Relaxed structures: ScOBr on BiTeBr

In the stack, the two sheets are strained by up to about 3% to share a cell.

The stack (Bi12Br38O26Sc26Te12), relaxed in r2SCAN+rVV10:
114
Lattice="12.6068 0 0 0.1445 14.784 0 0 0 26.8649" pbc="T T F"
Te 2.105 1.245 6.977
Te 6.306 1.244 6.976
Te 10.508 1.243 6.976
Te 4.241 4.942 6.976
Te 8.442 4.941 6.975
Te 12.646 4.941 6.975
Te 2.178 8.639 6.976
Te 6.379 8.639 6.975
Te 10.581 8.638 6.976
Te 4.316 12.334 6.977
Te 8.517 12.333 6.977
Te 12.72 12.334 6.977
Bi 2.141 3.693 8.748
Bi 10.544 3.693 8.746
Bi 0.076 7.39 8.746
Bi 4.277 7.39 8.749
Bi 8.477 7.391 8.746
Bi 10.615 11.086 8.749
Bi 6.342 3.694 8.751
Bi 2.211 11.085 8.752
Bi 6.412 11.086 8.752
Bi 0.146 14.78 8.751
Bi 4.349 14.781 8.753
Bi 8.55 14.781 8.752
Br 8.426 2.448 10.6
Br 4.229 2.458 10.611
Br 12.629 2.461 10.592
Br 6.37 6.143 10.601
Br 10.574 6.144 10.575
Br 2.172 6.16 10.59
Br 0.114 9.847 10.597
Br 4.31 9.846 10.613
Br 8.513 9.836 10.604
Br 2.24 13.546 10.616
Br 6.441 13.54 10.619
Br 10.644 13.54 10.611
Br 4.68 0.735 14.067
Br 0.821 1.868 14.084
Br 9.559 3.019 14.076
Br 5.683 4.15 14.065
Br 1.81 5.277 14.084
Br 10.553 6.429 14.096
Br 6.687 7.57 14.071
Br 2.814 8.695 14.065
Br 11.546 9.836 14.079
Br 7.682 10.983 14.074
Br 3.822 12.109 14.066
Br 12.562 13.246 14.067
Br 8.69 14.39 14.066
Sc 9.047 1.307 16.05
Sc 5.178 2.444 16.048
Sc 6.184 5.856 16.05
Sc 3.322 10.405 16.048
Sc 4.322 13.817 16.048
Sc 0.31 0.169 16.052
Sc 1.311 3.581 16.057
Sc 10.051 4.718 16.057
Sc 2.317 6.994 16.052
Sc 11.056 8.132 16.058
Sc 7.189 9.269 16.052
Sc 12.06 11.543 16.051
Sc 8.191 12.68 16.05
O 10.982 0.739 16.668
O 7.114 1.877 16.671
O 3.247 3.013 16.671
O 11.985 4.149 16.673
O 8.117 5.289 16.671
O 4.25 6.424 16.671
O 0.383 7.561 16.672
O 9.122 8.7 16.671
O 5.254 9.836 16.671
O 1.387 10.973 16.67
O 10.124 12.111 16.672
O 6.256 13.248 16.671
O 2.389 14.385 16.672
O 4.679 0.739 17.245
O 9.549 3.012 17.249
O 5.681 4.15 17.246
O 6.686 7.561 17.247
O 2.819 8.7 17.246
O 7.69 10.974 17.248
O 3.821 12.11 17.248
O 12.559 13.246 17.248
O 8.692 14.387 17.247
O 0.81 1.874 17.251
O 1.815 5.289 17.251
O 10.553 6.424 17.255
O 11.559 9.838 17.251
Sc 6.612 0.171 17.863
Sc 2.744 1.306 17.864
Sc 11.482 2.444 17.864
Sc 7.614 3.582 17.864
Sc 3.747 4.719 17.865
Sc 12.487 5.856 17.865
Sc 8.62 6.994 17.865
Sc 4.753 8.131 17.864
Sc 0.886 9.267 17.864
Sc 9.625 10.406 17.864
Sc 5.756 11.543 17.863
Sc 1.888 12.678 17.863
Sc 10.626 13.817 17.863
Br 10.983 0.739 19.846
Br 7.115 1.876 19.845
Br 3.244 3.013 19.845
Br 11.986 4.15 19.845
Br 8.116 5.287 19.845
Br 4.251 6.424 19.845
Br 0.383 7.561 19.845
Br 9.122 8.699 19.845
Br 5.253 9.838 19.845
Br 1.386 10.974 19.845
Br 10.125 12.111 19.845
Br 6.257 13.248 19.845
Br 2.388 14.384 19.845
